Relaxed structures: Pbcn Mo2C(101) on P6/mmm NdGa2(0001)

2 cells of Mo2C(101) on 6 of NdGa2(0001), with [10-1] along [1-100]; the film is strained by +5.0% and +4.3% in the plane and −3.3% along its normal. The learned potential PET-MAD placed the film on the substrate, for up to three pairs of terminations. DFT then relaxed up to 6 Å on each side of the interface, with the rest of the substrate held and the rest of the film rigid, and the same atoms of each slab alone.

The interface (28 C, 36 Ga, 56 Mo and 18 Nd atoms), relaxed in r2SCAN+rVV10:
138
Lattice="0 7.33 0 -12.696 0 0 0 0 38.4" pbc="T T F"
Nd -12.694 0.001 7.451
Nd -8.462 0.001 7.451
Nd -4.23 0.001 7.451
Nd -10.578 3.666 7.451
Nd -6.346 3.666 7.451
Nd -2.114 3.666 7.451
Ga -10.576 1.219 9.405
Ga -6.345 1.219 9.405
Ga -2.112 1.219 9.405
Ga -12.692 2.44 9.43
Ga -8.46 2.44 9.43
Ga -4.228 2.44 9.43
Ga -12.692 4.884 9.405
Ga -8.46 4.884 9.405
Ga -4.229 4.884 9.405
Ga -10.576 6.105 9.43
Ga -6.344 6.105 9.43
Ga -2.112 6.105 9.43
Nd -12.688 0 11.753
Nd -8.456 0 11.753
Nd -4.223 0 11.753
Nd -10.571 3.665 11.753
Nd -6.34 3.665 11.753
Nd -2.107 3.665 11.753
Ga -10.58 1.222 13.971
Ga -6.348 1.222 13.971
Ga -2.116 1.222 13.971
Ga -8.464 2.443 13.971
Ga -4.232 2.443 13.971
Ga 0 2.443 13.971
Ga -8.464 4.887 13.971
Ga -4.232 4.887 13.971
Ga 0 4.887 13.971
Ga -10.58 6.108 13.971
Ga -6.348 6.108 13.971
Ga -2.116 6.108 13.971
Nd -12.688 7.307 15.982
Nd -10.616 3.721 16.094
Nd -2.054 3.73 16.117
Nd -4.266 7.312 16.138
Nd -6.315 3.72 16.161
Nd -8.444 7.242 16.164
Ga -8.503 2.392 17.789
Ga -10.661 1.199 17.864
Ga -1.952 1.225 17.903
Ga -4.135 2.461 17.975
Ga -10.735 6.052 18.132
Ga -12.66 2.481 18.157
Ga -1.874 6.092 18.168
Ga -8.498 4.859 18.391
Ga -4.129 4.904 18.537
Ga -6.394 1.378 18.63
Ga -6.38 6.179 18.769
Ga -0.02 4.692 19.174
Mo -3.777 0.191 19.346
Mo -8.906 0.229 19.607
Mo -1.958 2.738 20.208
Mo -11.043 2.555 20.383
Mo -8.033 2.718 20.433
C -10.994 0.47 20.498
Mo -4.901 2.645 20.619
C -9.592 4.135 20.595
C -3.361 4.184 20.589
C -4.928 0.583 20.948
Mo -10.987 5.708 20.934
Mo -7.996 5.568 20.974
Mo -1.825 5.658 20.977
Mo -4.82 5.698 21.063
Mo -12.595 0.708 21.949
Mo -3.076 0.624 21.97
Mo -9.551 0.728 22.079
Mo -6.624 0.665 22.069
C -1.566 2.167 22.158
C -0.053 5.853 22.203
C -8.023 2.277 22.422
C -6.437 5.858 22.39
Mo -0.022 3.675 22.468
Mo -6.396 3.697 22.618
Mo -3.191 3.663 22.636
Mo -9.605 3.676 22.652
Mo -11.25 5.978 23.746
Mo -8.085 5.991 23.726
Mo -1.631 6.025 23.688
Mo -4.83 5.957 23.817
C -9.632 0.134 24.048
C -3.231 0.167 23.983
C -11.257 3.834 24.026
C -4.841 3.809 24.044
Mo -1.648 1.629 24.246
Mo -11.222 1.675 24.258
Mo -4.783 1.682 24.341
Mo -8.048 1.603 24.373
Mo -9.589 4.025 25.419
Mo -3.241 4.025 25.419
Mo -6.418 3.951 25.466
Mo -0.07 3.951 25.466
C -6.406 1.805 25.717
C -0.058 1.805 25.717
C -7.992 5.475 25.716
C -1.644 5.475 25.716
Mo -9.597 6.92 26.007
Mo -3.249 6.92 26.007
Mo -6.416 6.986 25.96
Mo -0.068 6.986 25.96
Mo -8.027 2.017 27.061
Mo -1.679 2.017 27.061
Mo -11.267 1.905 27.221
Mo -4.919 1.905 27.221
C -9.66 3.415 27.393
C -3.312 3.415 27.393
C -11.188 7.088 27.404
C -4.84 7.088 27.404
Mo -8.023 4.877 27.681
Mo -1.675 4.877 27.681
Mo -11.181 4.983 27.654
Mo -4.833 4.983 27.654
Mo -9.455 0.055 28.815
Mo -3.107 0.055 28.815
Mo -6.487 7.302 28.827
Mo -0.139 7.302 28.827
C -6.476 5.135 29.126
C -0.128 5.135 29.126
C -7.977 1.493 29.172
C -1.629 1.493 29.172
Mo -6.518 2.962 29.274
Mo -0.17 2.962 29.274
Mo -9.487 3.011 29.374
Mo -3.139 3.011 29.374
Mo -8.32 5.386 30.225
Mo -1.972 5.386 30.225
Mo -11.186 5.043 30.338
Mo -4.838 5.043 30.338
Mo -11.127 0.905 30.508
Mo -4.779 0.905 30.508
C -11.249 2.98 30.608
C -4.901 2.98 30.608
C -9.851 6.616 30.811
C -3.503 6.616 30.811

The strained slab of Pbcn Mo2C(101) alone (28 C and 56 Mo atoms), relaxed in r2SCAN+rVV10:
84
Lattice="0 7.33 0 -12.696 0 0 0 0 25.6" pbc="T T F"
Mo -9.201 0.441 7.199
Mo -2.854 0.441 7.198
C -9.651 4.199 7.938
C -3.302 4.198 7.938
C -11.085 0.526 8.028
C -4.737 0.526 8.028
Mo -8.201 2.695 8.01
Mo -1.852 2.695 8.01
Mo -11.076 2.689 8.254
Mo -4.727 2.689 8.254
Mo -8.242 5.662 8.607
Mo -1.894 5.663 8.607
Mo -10.962 5.756 8.582
Mo -4.613 5.756 8.582
Mo -12.684 0.659 9.456
Mo -6.337 0.658 9.456
Mo -9.505 0.706 9.62
Mo -3.157 0.706 9.62
C -6.403 5.876 9.775
C -0.055 5.876 9.775
C -7.929 2.228 9.908
C -1.581 2.228 9.908
Mo -12.668 3.73 10.036
Mo -6.32 3.731 10.036
Mo -9.584 3.665 10.184
Mo -3.236 3.666 10.184
Mo -7.962 6.06 11.244
Mo -1.614 6.06 11.244
Mo -11.184 5.99 11.283
Mo -4.836 5.99 11.283
C -9.569 0.163 11.618
C -3.221 0.163 11.618
C -11.203 3.85 11.587
C -4.855 3.85 11.587
Mo -11.156 1.703 11.844
Mo -4.808 1.703 11.844
Mo -7.986 1.623 11.87
Mo -1.638 1.623 11.87
Mo -9.558 4.044 12.974
Mo -6.387 3.97 13.022
Mo -3.21 4.044 12.974
Mo -0.039 3.97 13.022
C -6.375 1.824 13.273
C -0.027 1.824 13.273
C -7.961 5.495 13.272
C -1.613 5.495 13.272
Mo -6.385 7.006 13.516
Mo -0.037 7.006 13.516
Mo -9.567 6.94 13.562
Mo -3.219 6.94 13.562
Mo -7.997 2.037 14.616
Mo -1.649 2.037 14.616
Mo -11.237 1.924 14.777
Mo -4.889 1.924 14.777
C -9.629 3.434 14.948
C -3.281 3.434 14.948
C -11.158 7.107 14.96
C -4.81 7.107 14.96
Mo -7.993 4.897 15.237
Mo -1.645 4.897 15.237
Mo -11.151 5.002 15.209
Mo -4.803 5.002 15.209
Mo -9.425 0.075 16.37
Mo -3.077 0.075 16.37
Mo -6.456 7.322 16.383
Mo -0.108 7.322 16.383
C -7.946 1.513 16.727
C -1.598 1.513 16.727
C -6.446 5.155 16.682
C -0.098 5.155 16.682
Mo -6.487 2.981 16.83
Mo -0.139 2.981 16.83
Mo -9.456 3.03 16.93
Mo -3.108 3.03 16.93
Mo -8.289 5.406 17.781
Mo -1.941 5.406 17.781
Mo -11.155 5.062 17.894
Mo -4.807 5.062 17.894
Mo -11.097 0.925 18.064
Mo -4.749 0.925 18.064
C -11.218 2.999 18.164
C -4.87 2.999 18.164
C -9.821 6.635 18.366
C -3.473 6.635 18.366

The interface (28 C, 36 Ga, 56 Mo and 18 Nd atoms), relaxed in r2SCAN+rVV10:
138
Lattice="0 7.33 0 -12.696 0 0 0 0 38.4" pbc="T T F"
Nd -12.694 0.001 7.647
Nd -8.462 0.001 7.647
Nd -4.23 0.001 7.647
Nd -10.578 3.666 7.647
Nd -6.346 3.666 7.647
Nd -2.114 3.666 7.647
Ga -10.576 1.219 9.601
Ga -6.345 1.219 9.601
Ga -2.112 1.219 9.601
Ga -12.692 2.44 9.626
Ga -8.46 2.44 9.626
Ga -4.228 2.44 9.626
Ga -12.692 4.884 9.601
Ga -8.46 4.884 9.601
Ga -4.229 4.884 9.601
Ga -10.576 6.105 9.626
Ga -6.344 6.105 9.626
Ga -2.112 6.105 9.626
Nd -12.688 0 11.949
Nd -8.456 0 11.949
Nd -4.223 0 11.949
Nd -10.571 3.665 11.949
Nd -6.34 3.665 11.949
Nd -2.107 3.665 11.949
Ga -10.58 1.222 14.167
Ga -6.348 1.222 14.167
Ga -2.116 1.222 14.167
Ga -8.464 2.443 14.167
Ga -4.232 2.443 14.167
Ga 0 2.443 14.167
Ga -8.464 4.887 14.167
Ga -4.232 4.887 14.167
Ga 0 4.887 14.167
Ga -10.58 6.108 14.167
Ga -6.348 6.108 14.167
Ga -2.116 6.108 14.167
Nd -6.416 3.75 16.24
Nd -10.58 3.806 16.342
Nd -2.088 3.768 16.315
Nd -8.363 7.172 16.333
Nd -0.102 7.209 16.32
Nd -4.197 7.326 16.319
Ga -10.538 1.127 17.509
Ga -6.342 1.311 18.029
Ga -4.295 2.682 17.951
Ga -12.642 2.248 18.263
Ga -6.264 6.141 18.333
Ga -0.037 4.834 18.381
Ga -8.402 4.662 18.534
Ga -2.185 6.403 18.505
Ga -8.62 2.144 18.741
Ga -10.53 5.823 18.789
Ga -2.319 1.761 18.916
Ga -4.18 5.055 18.937
Mo -4.331 0.363 19.911
Mo -10.408 0.634 20.097
C -5.724 1.9 20.21
C -7.249 5.571 20.249
Mo -0.661 0.297 20.288
C -11.945 1.998 20.305
C -0.85 5.525 20.265
Mo -7.245 0.343 20.355
Mo -10.364 3.426 20.504
Mo -0.777 3.438 20.621
Mo -7.07 3.457 20.614
Mo -4.078 3.171 20.696
Mo -5.509 5.615 21.528
Mo -2.53 5.634 21.532
Mo -11.802 5.678 21.555
Mo -8.87 5.737 21.611
C -8.769 3.582 21.892
C -4.013 7.211 21.883
C -2.414 3.525 21.966
C -10.343 7.284 21.993
Mo -2.378 1.331 22.105
Mo -8.769 1.467 22.226
Mo -5.58 1.341 22.265
Mo -11.884 1.443 22.315
Mo -10.397 3.72 23.302
Mo -4.056 3.737 23.304
Mo -7.223 3.688 23.395
Mo -0.852 3.688 23.389
C -0.896 1.541 23.647
C -11.97 5.215 23.564
C -5.623 5.218 23.561
C -7.211 1.547 23.655
Mo -7.191 6.722 23.892
Mo -4.052 6.671 23.892
Mo -0.861 6.738 23.887
Mo -10.421 6.679 23.954
Mo -11.95 1.742 25.015
Mo -5.602 1.742 25.015
Mo -8.779 1.668 25.063
Mo -2.431 1.668 25.063
C -10.353 3.192 25.312
C -4.005 3.192 25.312
C -8.767 6.852 25.314
C -2.419 6.852 25.314
Mo -11.959 4.637 25.603
Mo -5.61 4.637 25.603
Mo -8.777 4.704 25.556
Mo -2.429 4.704 25.556
Mo -10.367 7.064 26.71
Mo -4.019 7.064 26.71
Mo -7.223 6.997 26.753
Mo -0.874 6.997 26.753
C -11.976 1.141 27.017
C -5.628 1.141 27.017
C -7.225 4.832 26.952
C -0.877 4.832 26.952
Mo -10.371 2.595 27.293
Mo -4.023 2.595 27.293
Mo -7.165 2.704 27.255
Mo -0.817 2.704 27.255
Mo -11.992 5.021 28.38
Mo -5.644 5.021 28.38
Mo -8.696 4.981 28.494
Mo -2.348 4.981 28.494
C -8.756 2.827 28.728
C -2.408 2.827 28.728
C -10.323 6.485 28.695
C -3.975 6.485 28.695
Mo -8.788 0.708 28.932
Mo -2.44 0.708 28.932
Mo -11.859 0.711 29.032
Mo -5.511 0.711 29.032
Mo -10.553 3.143 29.845
Mo -4.205 3.143 29.845
Mo -7.058 2.863 29.971
Mo -0.71 2.863 29.971
C -7.212 0.779 30.271
C -0.864 0.779 30.271
Mo -7.124 6.025 30.294
Mo -0.776 6.025 30.294
Mo -10.506 5.734 30.494
Mo -4.158 5.734 30.494
C -12.107 4.409 30.593
C -5.759 4.409 30.593

The strained slab of Pbcn Mo2C(101) alone (28 C and 56 Mo atoms), relaxed in r2SCAN+rVV10:
84
Lattice="0 7.33 0 -12.696 0 0 0 0 24" pbc="T T F"
C -12.161 2.023 6.693
C -5.812 2.023 6.693
Mo -10.532 0.708 6.814
Mo -4.184 0.708 6.814
Mo -7.177 0.413 7.038
Mo -0.829 0.413 7.038
C -7.263 5.658 7.011
C -0.915 5.658 7.011
Mo -7.081 3.603 7.32
Mo -0.733 3.603 7.32
Mo -10.598 3.309 7.459
Mo -4.25 3.309 7.459
Mo -11.878 5.725 8.262
Mo -5.53 5.725 8.262
Mo -8.819 5.705 8.352
Mo -2.47 5.705 8.352
C -8.775 3.586 8.566
C -2.427 3.586 8.566
C -10.361 7.281 8.614
C -4.013 7.281 8.614
Mo -8.732 1.435 8.809
Mo -2.384 1.435 8.809
Mo -12.025 1.413 8.903
Mo -5.678 1.413 8.903
Mo -7.218 3.722 10.037
Mo -0.87 3.722 10.037
Mo -10.419 3.793 9.993
Mo -4.071 3.793 9.993
C -11.978 5.269 10.264
C -5.63 5.269 10.264
C -7.26 1.599 10.356
C -0.912 1.599 10.356
Mo -10.423 6.734 10.603
Mo -4.075 6.733 10.603
Mo -7.231 6.782 10.58
Mo -0.883 6.783 10.58
Mo -11.973 1.789 11.705
Mo -5.625 1.789 11.705
Mo -8.802 1.715 11.753
Mo -2.454 1.715 11.753
C -10.376 3.24 12.002
C -4.028 3.24 12.002
C -8.79 6.899 12.003
C -2.442 6.899 12.003
Mo -8.8 4.751 12.246
Mo -2.452 4.751 12.246
Mo -11.982 4.684 12.293
Mo -5.634 4.684 12.293
Mo -7.246 7.044 13.443
Mo -0.898 7.044 13.443
Mo -10.391 7.111 13.399
Mo -4.043 7.111 13.399
C -7.248 4.879 13.641
C -0.9 4.879 13.641
C -11.999 1.188 13.706
C -5.651 1.188 13.706
Mo -7.188 2.751 13.945
Mo -0.84 2.751 13.945
Mo -10.394 2.643 13.983
Mo -4.046 2.643 13.983
Mo -12.015 5.068 15.07
Mo -5.667 5.068 15.07
Mo -8.72 5.029 15.184
Mo -2.372 5.029 15.184
C -8.78 2.874 15.417
C -2.432 2.874 15.417
C -10.347 6.532 15.384
C -3.999 6.532 15.384
Mo -8.811 0.755 15.622
Mo -2.463 0.755 15.622
Mo -11.882 0.758 15.722
Mo -5.534 0.758 15.722
Mo -10.576 3.19 16.535
Mo -4.228 3.19 16.535
Mo -7.082 2.91 16.66
Mo -0.734 2.91 16.66
C -7.235 0.827 16.961
C -0.887 0.827 16.961
Mo -7.148 6.072 16.983
Mo -0.8 6.072 16.983
Mo -10.53 5.781 17.184
Mo -4.182 5.781 17.184
C -12.13 4.456 17.282
C -5.782 4.456 17.282

The interface (28 C, 36 Ga, 56 Mo and 18 Nd atoms), relaxed in r2SCAN+rVV10:
138
Lattice="0 7.33 0 -12.696 0 0 0 0 38.4" pbc="T T F"
Ga -10.577 1.212 7.495
Ga -6.345 1.212 7.495
Ga -2.113 1.212 7.495
Ga -12.694 2.433 7.495
Ga -8.462 2.433 7.495
Ga -4.23 2.433 7.495
Ga -12.693 4.877 7.495
Ga -8.461 4.877 7.495
Ga -4.229 4.877 7.495
Ga -10.578 6.098 7.495
Ga -6.346 6.098 7.495
Ga -2.114 6.098 7.495
Nd -10.573 3.663 9.443
Nd -6.341 3.663 9.443
Nd -2.109 3.663 9.443
Nd -12.689 7.328 9.443
Nd -8.457 7.328 9.443
Nd -4.225 7.328 9.443
Ga -10.58 1.222 11.671
Ga -6.348 1.222 11.671
Ga -2.116 1.222 11.671
Ga -8.464 2.443 11.671
Ga -4.232 2.443 11.671
Ga 0 2.443 11.671
Ga -8.464 4.887 11.671
Ga -4.232 4.887 11.671
Ga 0 4.887 11.671
Ga -10.58 6.108 11.671
Ga -6.348 6.108 11.671
Ga -2.116 6.108 11.671
Nd -4.22 0.007 13.747
Nd -8.47 0 13.758
Nd -10.59 3.66 13.787
Nd -6.358 3.671 13.754
Nd -2.079 3.664 13.801
Nd 0 7.32 13.793
Ga -2.111 1.216 15.808
Ga -6.336 1.261 15.754
Ga -4.229 4.893 15.791
Ga -10.563 1.201 15.89
Ga -8.48 2.453 15.937
Ga -10.573 6.098 15.925
Ga -6.351 6.103 15.882
Ga -12.681 2.413 15.996
Ga -4.207 2.493 15.967
Ga -12.674 4.86 15.957
Ga -8.485 4.897 15.958
Ga -2.113 6.056 16.084
Nd -4.3 0.091 17.834
Nd -8.266 0.116 17.996
Nd -0.03 7.321 18.042
Nd -6.436 3.663 18.058
Nd -10.633 3.565 18.242
Nd -1.768 3.54 18.458
C -10.85 7.23 20.116
C -12.379 3.491 20.212
Mo -9.324 5.813 20.156
Mo -2.882 5.897 20.207
C -4.524 7.269 20.263
C -5.978 3.585 20.445
Mo -12.269 5.555 20.444
Mo -5.907 5.674 20.457
Mo -12.207 1.483 20.703
Mo -5.883 1.514 20.679
Mo -9.302 1.272 20.793
Mo -2.948 1.278 20.78
Mo -4.22 3.631 21.616
Mo -10.685 3.64 21.658
Mo -7.609 3.649 21.745
Mo -1.188 3.665 21.761
C -7.545 1.527 21.978
C -1.18 1.532 21.989
C -9.138 5.203 22.026
C -2.737 5.21 22.048
Mo -7.511 6.717 22.21
Mo -1.158 6.736 22.258
Mo -10.75 6.681 22.354
Mo -4.375 6.67 22.372
Mo -9.193 1.723 23.384
Mo -2.821 1.71 23.389
Mo -12.35 1.671 23.486
Mo -6.012 1.668 23.481
C -4.404 3.183 23.633
C -10.756 3.187 23.671
C -12.363 6.863 23.74
C -6.03 6.851 23.726
Mo -9.184 4.64 24.012
Mo -2.847 4.642 24.02
Mo -12.328 4.71 23.971
Mo -6.004 4.691 23.96
Mo -10.735 7.043 25.104
Mo -4.387 7.043 25.104
Mo -7.564 6.969 25.152
Mo -1.216 6.969 25.152
C -9.138 1.164 25.402
C -2.79 1.164 25.402
C -7.552 4.823 25.403
C -1.204 4.823 25.403
Mo -7.562 2.675 25.646
Mo -1.214 2.675 25.646
Mo -10.744 2.609 25.693
Mo -4.396 2.609 25.693
Mo -12.356 4.969 26.842
Mo -9.152 5.035 26.799
Mo -6.008 4.969 26.842
Mo -2.804 5.035 26.799
C -12.358 2.803 27.041
C -6.01 2.803 27.041
C -10.761 6.442 27.106
C -4.413 6.442 27.106
Mo -12.298 0.675 27.344
Mo -5.95 0.675 27.344
Mo -9.156 0.567 27.383
Mo -2.808 0.567 27.383
Mo -10.777 2.992 28.47
Mo -4.429 2.992 28.47
Mo -7.482 2.953 28.583
Mo -1.134 2.953 28.583
C -7.542 0.798 28.817
C -1.194 0.798 28.817
C -9.109 4.456 28.784
C -2.761 4.456 28.784
Mo -7.573 6.009 29.021
Mo -1.225 6.009 29.021
Mo -10.644 6.012 29.121
Mo -4.296 6.012 29.121
Mo -9.338 1.114 29.934
Mo -2.99 1.114 29.934
Mo -12.192 0.834 30.06
Mo -5.844 0.834 30.06
Mo -12.258 3.996 30.383
Mo -5.91 3.996 30.383
C -12.345 6.081 30.36
C -5.997 6.081 30.36
Mo -9.292 3.705 30.584
Mo -2.944 3.705 30.584
C -10.892 2.38 30.682
C -4.544 2.38 30.682
